Relaxed surfaces of BaPbSi3O9 (P-6c2)

Miller indices refer to the conventional cell with roughly a = 6.8 Å, c = 10.0 Å. A slab's termination, or an adsorbate's site, needn't be the most stable one. Unless it was free, the lattice is the bulk crystal's, which may come from another functional.

A (10-10) slab (4 Ba, 36 O, 4 Pb and 12 Si atoms), relaxed in r2SCAN with the first 26 atoms held:
56
Lattice="6.8452 0 0 0 10.0253 0 0 0 26.2239" pbc="T T F"
O 6.018 1.163 10.71
Si 5.125 2.506 10.664
O 6.018 3.85 10.71
O 0.827 6.176 10.71
Si 1.72 7.519 10.664
O 0.827 8.862 10.71
Si 2.287 2.506 11.645
Si 4.559 7.519 11.645
O 3.927 2.506 11.78
O 2.918 7.519 11.78
Pb 0 0 12.311
Pb 0 5.013 12.311
O 1.8 1.163 12.396
O 1.8 3.85 12.396
O 5.045 6.176 12.396
O 5.045 8.862 12.396
O 5.872 1.163 13.828
O 5.872 3.85 13.828
O 0.973 6.176 13.828
O 0.973 8.862 13.828
Ba 3.423 0 14.287
Ba 3.423 5.013 14.287
Si 6.279 2.506 14.625
Si 0.566 7.519 14.625
O 0.998 2.506 15.104
O 5.847 7.519 15.104
O 2.269 1.207 7.864
O 2.269 3.806 7.864
O 4.576 6.22 7.864
O 4.576 8.818 7.864
Ba 0 0 8.462
Ba 0 5.013 8.462
Si 2.755 2.506 8.663
Si 4.09 7.519 8.663
O 4.367 2.506 9.173
O 2.478 7.519 9.173
O 1.891 2.506 10.087
O 4.954 7.519 10.087
O 5.367 2.506 16.017
O 1.478 7.519 16.017
O 2.566 1.175 16.624
Si 1.66 2.506 16.59
O 2.566 3.838 16.624
O 4.28 6.187 16.624
Si 5.185 7.519 16.59
O 4.28 8.851 16.624
Si 5.701 2.506 17.638
Si 1.145 7.519 17.638
O 0.498 2.506 17.729
O 6.348 7.519 17.729
Pb 3.423 0 18.162
Pb 3.423 5.013 18.162
O 5.176 1.181 18.422
O 5.176 3.832 18.422
O 1.669 6.193 18.422
O 1.669 8.845 18.422

A (0001) slab (8 Ba, 72 O, 8 Pb and 24 Si atoms), relaxed in r2SCAN:
112
Lattice="6.8452 0 0 0 11.8562 0 0 0 35.8506" pbc="T T F"
Pb 3.248 9.757 7.746
Ba 3.379 1.995 8.459
O 5.094 10.211 8.782
O 2.401 11.519 8.943
O 2.062 3.851 9.014
O 2.58 8.18 8.997
O 5.702 2.922 9.464
O 5.928 4.362 9.621
O 5.294 0.548 10.237
O 4.372 6.636 10.207
Si 5.581 10.733 10.196
Si 2.87 7.367 10.326
Si 1.596 11.59 10.335
O 0.941 1.271 10.351
O 0.361 10.546 10.381
Si 2.106 4.487 10.462
O 1.828 6.098 10.53
Si 6.278 1.813 10.639
Si 4.934 5.203 10.733
O 3.683 4.222 11.029
O 5.069 9.918 11.502
O 1.328 3.667 11.616
O 2.578 8.249 11.668
O 2.529 11.529 11.651
O 5.853 5.565 11.99
O 5.838 2.329 12.075
Ba 0.006 7.986 12.579
Pb 3.394 9.89 12.801
Ba 3.299 2.021 12.998
Pb 6.767 4.011 13.14
O 4.406 8.371 13.969
O 1.591 9.825 13.977
O 4.23 11.497 13.995
O 0.898 5.66 14.07
O 4.955 3.866 14.216
O 1.002 2.59 14.283
O 6.318 10.453 15.342
Si 1.11 10.569 15.335
O 1.481 0.311 15.359
O 5.825 1.188 15.395
O 4.922 6.262 15.442
Si 4.014 7.635 15.356
Si 5.111 11.557 15.351
Si 0.542 1.654 15.514
Si 4.522 4.682 15.539
Si 1.719 5.697 15.463
O 2.447 7.167 15.462
O 2.888 4.558 15.567
O 4.444 8.497 16.65
O 1.596 9.83 16.688
O 4.201 11.533 16.686
O 0.768 5.604 16.765
O 0.912 2.346 16.926
O 5.046 3.952 16.874
Pb 3.396 9.925 17.849
Ba 6.812 7.95 17.867
Ba 3.456 2.022 17.983
Pb 0.027 3.997 18.002
O 2.511 8.274 18.925
O 5.222 9.88 18.976
O 2.654 11.532 19.086
O 5.824 2.569 19.201
O 1.827 3.902 19.162
O 6.066 5.605 19.165
Si 2.88 7.582 20.337
O 0.535 10.486 20.284
Si 5.746 10.61 20.312
O 5.346 0.334 20.409
O 0.976 1.239 20.389
Si 1.704 11.625 20.387
Si 6.253 1.707 20.495
O 3.95 4.525 20.508
Si 2.313 4.641 20.515
Si 5.157 5.629 20.5
O 1.942 6.239 20.491
O 4.443 7.116 20.456
O 2.421 8.518 21.568
O 5.313 9.794 21.635
O 2.525 11.588 21.78
O 5.862 2.443 21.882
O 1.832 3.897 21.874
O 6.038 5.569 21.855
Pb 3.501 9.939 22.71
Ba 0.124 7.949 22.852
Pb 0.028 3.962 23.05
Ba 3.416 2.058 23.272
O 4.429 8.257 23.776
O 4.414 11.493 23.86
O 0.845 2.321 24.183
O 0.894 5.601 24.2
O 2.094 9.595 24.235
O 5.198 3.99 24.349
O 6.585 10.15 24.822
Si 5.333 11.131 25.117
Si 3.989 7.741 25.212
O 1.594 0.17 25.321
Si 1.317 10.415 25.389
Si 0.552 1.438 25.524
O 3.062 4.618 25.47
Si 1.827 5.661 25.516
O 2.481 7.199 25.5
O 5.896 0.708 25.644
O 4.974 6.476 25.614
Si 4.687 4.805 25.654
O 4.34 10.291 26.23
O 4.566 8.85 26.387
O 1.36 9.779 26.836
O 0.843 2.252 26.853
O 1.022 5.591 26.908
O 5.174 4.282 27.069
Ba 0.044 7.924 27.392
Pb 0.174 3.829 28.104

A (10-12) slab (6 Ba, 54 O, 6 Pb and 18 Si atoms), relaxed in r2SCAN with the first 28 atoms held:
84
Lattice="6.8452 0 0 0 15.5266 0 0 0 28.4099" pbc="T T F"
O 5.223 7.385 12.854
O 5.045 15.149 12.854
Si 2.856 4.816 13.268
Si 0.566 12.579 13.268
O 6.018 2.411 13.542
O 4.25 10.175 13.542
O 4.421 4.45 13.577
O 5.847 12.213 13.577
Pb 0 0.438 13.688
Pb 3.423 8.201 13.688
O 2.449 6.292 13.779
O 0.973 14.055 13.779
O 1.919 3.782 14.142
O 1.503 11.546 14.142
Si 5.125 3.314 14.538
Si 5.143 11.077 14.538
O 1.8 1.124 14.631
O 1.622 8.887 14.631
Ba 0 6.692 14.964
Ba 3.423 14.455 14.964
Si 2.287 2.565 15.172
Si 1.136 10.328 15.172
O 3.927 2.462 15.258
O 6.34 10.225 15.258
O 5.872 0.03 15.555
O 6.018 4.146 15.594
O 4.396 7.794 15.555
O 4.25 11.91 15.594
O 4.29 1.278 7.92
O 5.978 9.042 7.92
Si 3.89 1.769 9.337
Si 6.378 9.533 9.337
O 4.349 3.379 9.444
O 5.918 11.142 9.444
O 2.386 7.017 9.52
O 1.036 14.78 9.52
O 2.315 1.562 9.844
O 1.108 9.325 9.844
Pb 3.465 5.259 9.955
Pb 6.803 13.022 9.955
Si 1.685 0.259 10.629
O 4.775 1.039 10.573
O 5.341 5.998 10.599
Si 1.738 8.023 10.629
O 5.493 8.802 10.573
O 4.927 13.762 10.599
Ba 6.66 3.322 11.133
Ba 3.608 11.085 11.133
Si 5.781 7.385 11.347
Si 4.487 15.149 11.347
O 0.564 7.252 11.455
O 2.859 15.015 11.455
O 0.614 0.878 11.664
O 2.434 4.548 11.718
O 2.809 8.641 11.664
O 0.989 12.311 11.718
O 1.728 2.839 16.66
O 1.695 10.603 16.66
Si 6.388 0.064 17.083
Si 3.88 7.827 17.083
O 2.353 7.308 17.171
O 1.069 15.072 17.171
Pb 6.758 3.535 17.471
O 0.64 5.495 17.511
Pb 3.509 11.299 17.471
O 2.782 13.258 17.511
O 6.124 1.498 17.841
O 4.143 9.261 17.841
O 4.848 6.759 17.877
O 5.419 14.522 17.877
Si 1.705 6.37 18.387
Si 1.717 14.133 18.387
O 5.183 4.112 18.735
O 5.084 11.875 18.735
O 2.89 5.373 18.93
O 0.533 13.137 18.93
Si 4.514 5.585 19.06
Si 5.754 13.348 19.06
O 1.074 7.321 19.476
O 2.349 15.085 19.476
Ba 4.381 0.725 19.907
Ba 5.886 8.488 19.907
O 4.965 6.263 20.416
O 5.302 14.026 20.416

A (10-11) slab (4 Ba, 36 O, 4 Pb and 12 Si atoms), relaxed in r2SCAN with the first 22 atoms held:
56
Lattice="6.8452 0 0 3.4226 11.6469 0 0 0 28.6915" pbc="T T F"
O 4.421 8.36 12.233
Ba 6.845 10.933 12.806
O 6.018 6.423 12.87
O 0.973 0.521 13.003
O 8.765 7.915 12.986
O 5.045 3.562 13.137
Si 5.125 7.602 13.514
Pb 6.845 4.606 13.657
O 6.018 8.735 14.237
O 1.8 5.564 14.321
Si 0.566 1.272 14.372
O 0.973 2.833 14.37
Si 2.287 7.103 14.359
O 3.927 7.034 14.475
O 5.847 1.028 14.785
Ba 3.423 3.601 15.357
O 7.672 10.737 15.421
O 1.503 0.583 15.537
O 5.872 4.835 15.554
O 8.646 7.877 15.689
Si 5.143 0.27 16.066
Pb 6.845 8.921 16.208
O 4.681 4.989 8.036
O 4.617 6.167 9.121
Si 4.032 4.679 9.506
O 2.475 4.434 9.754
O 0.925 2.287 10.141
Ba 7.189 6.621 10.386
O 2.473 7.793 10.427
O 4.932 3.795 10.481
Pb 6.887 0.318 10.926
Si 1.722 3.407 10.891
O 5.004 1.312 11.61
O 7.663 4.484 11.694
Si 4.551 2.836 11.784
Si 2.816 8.576 11.76
O 9.141 10.107 11.8
O 2.917 2.857 11.863
O 4.245 1.38 16.802
Si 6.332 5.54 16.925
O 9.803 11.349 17.014
Si 4.61 11.495 16.978
O 6.019 7.15 17.133
O 7.877 5.205 17.22
O 5.34 10.046 17.17
O 2.804 3.668 18.053
O 5.413 4.824 18.09
O 1.608 0.773 18.28
Si 1.685 4.715 18.647
Pb 3.402 1.809 18.692
O 2.264 5.947 19.438
O 7.408 3.831 19.463
Si 5.781 4.025 19.537
Ba 4.402 6.974 19.53
O 5.188 2.461 19.551
O 5.25 4.994 20.653
